Relaxed crystal structures

Mg2Cd2TeSe3 (Cm), relaxed in r2SCAN+rVV10:
{"group": "Cm", "cell": {"a": 14.351, "b": 4.345, "c": 7.483, "beta": 100.53}, "sites": [["Mg", "2a", 0.997, 0, 0.014], ["Mg", "2a", 0.7456, 0, 0.2438], ["Cd", "2a", 0.2601, 0, 0.7489], ["Cd", "2a", 0.4919, 0, 0.4735], ["Te", "2a", 0.0612, 0, 0.6881], ["Se", "2a", 0.304, 0, 0.4177], ["Se", "2a", 0.5629, 0, 0.1719], ["Se", "2a", 0.816, 0, 0.9477]]}
